Relaxed structures: CdSe/Cd0.25Mg0.75Se on Cd0.6875Mg0.3125Se(001)

Each layer is strained to the substrate's lattice, and an alloy is one quasirandom cell.

Bulk CdSe, strained in its (001) plane (CdSe), relaxed in r2SCAN+rVV10:
{"group": "I-4m2", "cell": {"a": 4.284, "c": 6.195}, "sites": [["Cd", "2a", 0, 0, 0], ["Se", "2d", 0, 0.5, 0.75]]}

A superlattice of the two layers (31 Cd, 17 Mg and 48 Se atoms), relaxed in r2SCAN:
96
Lattice="8.5687 0 0 0 8.5687 0 0 0 36.145" pbc="T T T"
Cd 4.295 0.002 0.792
Cd 8.561 0.002 0.786
Cd 4.293 4.282 0.809
Cd 8.559 4.282 0.792
Se 2.141 0 2.325
Se 2.137 4.283 2.334
Se 6.43 0 2.355
Se 6.431 4.283 2.364
Cd 2.141 2.139 3.886
Cd 6.428 2.139 3.903
Cd 2.141 6.428 3.885
Cd 6.428 6.428 3.902
Se 0.006 2.141 5.446
Se 4.279 2.141 5.443
Se 0.006 6.427 5.445
Se 4.279 6.427 5.443
Cd 0.002 0 6.995
Cd 4.282 0 6.994
Cd 0.002 4.284 6.994
Cd 4.282 4.284 6.994
Se 2.142 0 8.546
Se 6.427 0 8.543
Se 2.142 4.284 8.547
Se 6.426 4.284 8.544
Cd 2.141 2.141 10.094
Cd 6.428 2.141 10.095
Cd 2.141 6.427 10.094
Cd 6.428 6.427 10.095
Se 4.283 2.138 11.644
Se 0.001 6.428 11.65
Se 4.283 6.43 11.644
Se 0.001 2.139 11.65
Cd 0.004 -0.001 13.205
Cd 4.281 -0.001 13.2
Cd 0.004 4.284 13.197
Cd 4.28 4.284 13.185
Se 6.419 4.283 14.734
Se 2.145 0 14.766
Se 6.424 -0.001 14.751
Se 2.149 4.284 14.75
Cd 2.156 2.147 16.312
Cd 6.413 2.148 16.292
Cd 2.156 6.42 16.311
Cd 6.412 6.419 16.29
Se 8.559 2.195 17.839
Se 8.558 6.369 17.838
Se 4.295 2.144 17.885
Se 4.295 6.424 17.886
Mg 4.309 0.001 19.296
Mg 4.314 4.284 19.307
Mg 8.548 4.281 19.318
Cd 8.534 8.565 19.315
Se 2.196 0.002 20.743
Se 2.148 4.282 20.691
Se 6.362 0.006 20.841
Se 6.427 4.281 20.786
Mg 6.421 2.158 22.249
Mg 6.423 6.414 22.234
Cd 2.147 2.157 22.273
Cd 2.148 6.411 22.268
Se 4.352 6.421 23.749
Se 8.505 6.425 23.737
Se 4.344 2.148 23.766
Se 8.51 2.145 23.755
Mg 4.301 4.29 25.172
Mg 8.552 4.291 25.171
Mg 4.303 8.562 25.166
Mg 8.553 8.563 25.166
Se 2.146 4.345 26.559
Se 6.422 4.288 26.619
Se 2.144 8.515 26.565
Se 6.427 8.564 26.624
Mg 6.417 2.145 28.028
Mg 6.413 6.423 28.048
Cd 2.157 2.15 28.06
Mg 2.151 6.428 28.067
Se 8.505 2.194 29.507
Se 4.293 6.425 29.505
Se 8.558 6.368 29.458
Se 4.354 2.143 29.553
Mg 4.313 8.556 30.95
Mg 4.319 4.296 30.96
Mg 8.544 4.294 30.971
Cd 8.527 8.551 30.968
Se 2.149 4.285 32.327
Se 6.428 4.293 32.444
Se 2.194 8.565 32.379
Se 6.36 8.561 32.499
Cd 2.147 2.157 33.906
Mg 6.42 2.158 33.889
Cd 2.149 6.409 33.911
Mg 6.421 6.412 33.905
Se 8.514 2.145 35.369
Se 4.34 2.15 35.387
Se 4.339 6.418 35.395
Se 8.518 6.424 35.377
